Relaxed structures: P63/mmc BaNiO3(10-10) on R-3 La4Ti3O12(0001)

2 cells of BaNiO3(10-10) on 2 of La4Ti3O12(0001), with [1-210] along [1-210]; the film is strained by +0.9% and −1.2% in the plane and +0.4% along its normal. The learned potential PET-MAD placed the film on the substrate, for up to three pairs of terminations. DFT then relaxed up to 6 Å on each side of the interface, with the rest of the substrate held and the rest of the film rigid, and the same atoms of each slab alone.

The interface (20 Ba, 24 La, 20 Ni, 132 O and 18 Ti atoms), relaxed in r2SCAN+rVV10:
214
Lattice="5.5496 0 0 0 9.6121 0 0 0 64" pbc="T T F"
O 3.93 0.423 7.645
O 1.173 1.196 7.647
La 0 3.211 7.616
O 3.224 3.193 7.646
O 1.155 5.229 7.645
O 3.948 6.003 7.647
O 0.45 7.999 7.646
La 2.775 8.017 7.616
Ti 2.774 1.603 8.426
Ti 5.548 6.41 8.426
La 5.548 0.001 9.554
La 2.773 4.807 9.554
O 4.364 2.112 9.765
O 1.534 2.727 9.759
O 5.191 4.768 9.757
O 1.59 6.918 9.765
O 4.309 7.533 9.759
O 2.417 9.574 9.757
Ti 0 3.204 10.897
Ti 2.775 8.01 10.897
O 1.22 4.294 11.943
O 3.995 9.1 11.943
O 0.339 1.615 11.951
La 2.775 1.602 12.05
O 4.009 3.713 11.954
La 0 6.408 12.05
O 3.114 6.421 11.951
O 1.234 8.519 11.954
Ti 0 0 13.233
Ti 2.775 4.806 13.233
O 1.602 0.502 14.049
O 4.314 1.136 14.049
O 2.409 3.168 14.049
O 4.377 5.308 14.049
O 1.539 5.942 14.049
O 5.183 7.974 14.049
La 0 3.204 14.351
La 2.775 8.01 14.351
La 2.775 1.602 16.049
La 0 6.408 16.049
O 0.366 1.638 16.352
O 4.01 3.67 16.352
O 1.173 4.304 16.352
O 3.141 6.444 16.352
O 1.236 8.476 16.352
O 3.948 9.11 16.352
Ti 0 0 17.167
Ti 2.775 4.806 17.167
La 0 3.204 18.351
La 2.775 8.01 18.351
O 1.549 0.525 18.468
O 4.321 1.079 18.468
O 2.454 3.202 18.468
O 4.324 5.331 18.468
O 1.546 5.885 18.468
O 5.229 8.008 18.468
Ti 2.775 1.602 19.547
Ti 0 6.408 19.547
O 3.095 0.002 20.627
O 1.229 2.125 20.627
O 4.001 2.679 20.627
O 0.32 4.808 20.627
O 4.004 6.931 20.627
O 1.226 7.486 20.627
La 0 0 20.744
La 2.775 4.806 20.744
Ti 0 3.204 21.927
Ti 2.775 8.01 21.927
O 5.183 1.566 22.743
O 1.602 3.706 22.743
O 4.314 4.34 22.743
O 2.409 6.372 22.743
O 4.377 8.512 22.743
O 1.539 9.146 22.743
La 2.775 1.602 23.045
La 0 6.408 23.045
La 0 0 24.743
La 2.775 4.806 24.743
O 3.141 0.036 25.046
O 1.236 2.068 25.046
O 3.948 2.702 25.046
O 0.366 4.842 25.046
O 4.01 6.874 25.046
O 1.173 7.508 25.046
Ti 0 3.204 25.861
Ti 2.775 8.01 25.861
La 2.787 1.578 27.039
O 1.593 3.727 27.131
La 5.541 6.432 27.058
O 1.522 9.111 27.131
O 5.245 1.618 27.195
O 4.342 4.297 27.182
O 2.447 6.405 27.154
O 4.299 8.552 27.16
Ti 2.765 4.811 28.176
Ti 0.002 9.59 28.262
O 0.35 7.924 29.197
O 3.967 0.527 29.297
O 1.233 5.244 29.332
O 1.231 1.01 29.361
O 3.12 3.242 29.359
O 3.925 5.943 29.352
La 5.541 3.154 29.526
La 2.771 8.042 29.494
Ti 2.772 1.514 30.618
Ti 5.538 6.491 30.654
La 2.743 4.765 31.361
O 5.077 4.887 31.401
O 1.667 6.837 31.403
O 4.472 7.759 31.443
O 4.317 2.012 31.501
O 1.614 2.704 31.465
O 2.364 0.056 31.684
La 0.068 0.183 32.215
Ba 2.904 7.515 33.729
Ba 2.919 2.403 33.936
O 0.137 7.361 33.928
O 0.143 2.405 33.973
O 1.353 0.092 34.606
O 4.443 0.095 34.591
O 1.401 4.87 34.59
O 4.44 4.868 34.624
Ni 0.147 3.686 35.321
Ni 0.145 6.084 35.285
Ni 0.133 1.278 35.399
Ni 0.131 8.489 35.362
O 1.374 7.301 36.047
O 4.453 7.281 36.049
O 1.37 2.465 36.11
O 4.464 2.487 36.113
O 0.157 4.9 36.734
O 0.124 0.057 36.829
Ba 2.905 0.081 37.038
Ba 2.922 4.961 36.954
Ba 0.139 2.534 38.609
Ba 0.138 7.314 38.596
O 2.911 2.53 38.798
O 2.911 7.336 38.798
O 1.674 0.121 39.512
O 4.15 0.134 39.514
O 1.674 4.927 39.512
O 4.15 4.94 39.514
Ni 2.913 1.33 40.237
Ni 2.913 3.732 40.237
Ni 2.913 6.136 40.237
Ni 2.913 8.538 40.237
O 1.675 2.525 40.961
O 4.152 2.538 40.96
O 1.675 7.331 40.961
O 4.152 7.344 40.96
O 2.913 0.13 41.675
O 2.913 4.936 41.675
Ba 0.139 0.127 41.866
Ba 0.139 4.933 41.866
Ba 2.914 2.532 43.493
Ba 2.914 7.338 43.493
O 0.137 2.53 43.683
O 0.137 7.336 43.683
O 1.375 0.134 44.398
O 4.449 0.121 44.396
O 1.375 4.94 44.398
O 4.449 4.927 44.396
Ni 0.138 1.33 45.121
Ni 0.139 3.732 45.122
Ni 0.138 6.136 45.121
Ni 0.139 8.538 45.122
O 1.377 2.538 45.844
O 4.45 2.525 45.846
O 1.377 7.344 45.844
O 4.45 7.331 45.846
O 0.139 0.13 46.56
O 0.139 4.936 46.56
Ba 2.914 0.127 46.751
Ba 2.914 4.933 46.751
Ba 0.139 2.532 48.378
Ba 0.139 7.338 48.378
O 2.911 2.53 48.567
O 2.911 7.336 48.567
O 1.674 0.121 49.281
O 4.15 0.134 49.283
O 1.674 4.927 49.281
O 4.15 4.94 49.283
Ni 2.913 1.33 50.006
Ni 2.913 3.732 50.007
Ni 2.913 6.136 50.006
Ni 2.913 8.538 50.007
O 1.675 2.525 50.73
O 4.152 2.538 50.729
O 1.675 7.331 50.73
O 4.152 7.344 50.729
O 2.913 0.13 51.445
O 2.913 4.936 51.445
Ba 0.139 0.127 51.635
Ba 0.139 4.933 51.635
Ba 2.914 2.527 53.238
Ba 2.914 7.333 53.238
O 0.14 2.527 53.486
O 0.14 7.333 53.486
O 1.391 0.124 54.215
O 4.437 0.123 54.212
O 1.391 4.93 54.215
O 4.437 4.929 54.212
Ni 0.14 1.333 54.946
Ni 0.14 3.723 54.947
Ni 0.14 6.139 54.946
Ni 0.14 8.529 54.947
O 1.406 2.528 55.627
O 4.424 2.527 55.628
O 1.406 7.334 55.627
O 4.424 7.334 55.628
O 0.14 0.125 56.356
Ba 2.917 0.122 56.361
O 0.14 4.931 56.356
Ba 2.917 4.928 56.361

The strained slab of P63/mmc BaNiO3(10-10) alone (20 Ba, 20 Ni and 60 O atoms), relaxed in r2SCAN+rVV10:
100
Lattice="5.5496 0 0 0 9.6121 0 0 0 35.84" pbc="T T F"
O 0.136 2.518 6.712
Ba 2.911 2.519 6.707
O 0.136 7.324 6.712
Ba 2.911 7.325 6.707
O 1.394 0.115 7.425
O 4.427 0.114 7.425
O 1.394 4.921 7.425
O 4.427 4.92 7.425
Ni 0.136 1.309 8.115
Ni 0.136 3.726 8.115
Ni 0.136 6.115 8.115
Ni 0.136 8.532 8.115
O 1.382 2.518 8.844
O 4.439 2.517 8.844
O 1.382 7.324 8.844
O 4.439 7.323 8.844
O 0.136 0.114 9.57
O 0.136 4.92 9.57
Ba 2.911 0.117 9.809
Ba 2.911 4.923 9.809
Ba 0.136 2.521 11.387
Ba 0.136 7.327 11.387
O 2.909 2.524 11.603
O 2.909 7.33 11.603
O 1.672 0.115 12.316
O 4.148 0.127 12.318
O 1.672 4.921 12.316
O 4.148 4.934 12.318
Ni 2.911 1.324 13.041
Ni 2.911 3.726 13.042
Ni 2.911 6.13 13.041
Ni 2.911 8.532 13.042
O 1.673 2.519 13.766
O 4.15 2.532 13.764
O 1.673 7.325 13.766
O 4.15 7.338 13.764
O 2.911 0.123 14.48
O 2.911 4.929 14.48
Ba 0.137 0.121 14.671
Ba 0.137 4.927 14.671
Ba 2.911 2.526 16.298
Ba 2.911 7.332 16.298
O 0.134 2.524 16.487
O 0.134 7.33 16.487
O 1.373 0.127 17.203
O 4.447 0.115 17.201
O 1.373 4.934 17.203
O 4.447 4.921 17.201
Ni 0.136 1.324 17.926
Ni 0.137 3.726 17.927
Ni 0.136 6.13 17.926
Ni 0.137 8.532 17.927
O 1.375 2.532 18.649
O 1.375 7.338 18.649
O 4.448 2.519 18.65
O 4.448 7.325 18.65
O 0.137 0.123 19.365
O 0.137 4.929 19.365
Ba 2.912 0.121 19.556
Ba 2.912 4.927 19.556
Ba 0.137 2.526 21.183
Ba 0.137 7.332 21.183
O 2.909 2.524 21.372
O 2.909 7.33 21.372
O 1.672 0.115 22.086
O 4.148 0.127 22.088
O 1.672 4.921 22.086
O 4.148 4.934 22.088
Ni 2.911 1.324 22.811
Ni 2.911 3.726 22.811
Ni 2.911 6.13 22.811
Ni 2.911 8.532 22.811
O 1.673 2.519 23.535
O 4.15 2.532 23.534
O 1.673 7.325 23.535
O 4.15 7.338 23.534
O 2.911 0.123 24.249
O 2.911 4.929 24.249
Ba 0.137 0.121 24.44
Ba 0.137 4.927 24.44
Ba 2.912 2.521 26.042
Ba 2.912 7.327 26.042
O 0.138 2.521 26.291
O 0.138 7.327 26.291
O 1.389 0.118 27.02
O 4.435 0.117 27.017
O 1.389 4.924 27.02
O 4.435 4.923 27.017
Ni 0.138 1.327 27.751
Ni 0.138 3.717 27.752
Ni 0.138 6.133 27.751
Ni 0.138 8.523 27.752
O 1.404 2.522 28.432
O 4.421 2.521 28.433
O 1.404 7.328 28.432
O 4.421 7.327 28.433
O 0.138 0.119 29.161
Ba 2.915 0.116 29.165
O 0.138 4.925 29.161
Ba 2.915 4.922 29.165
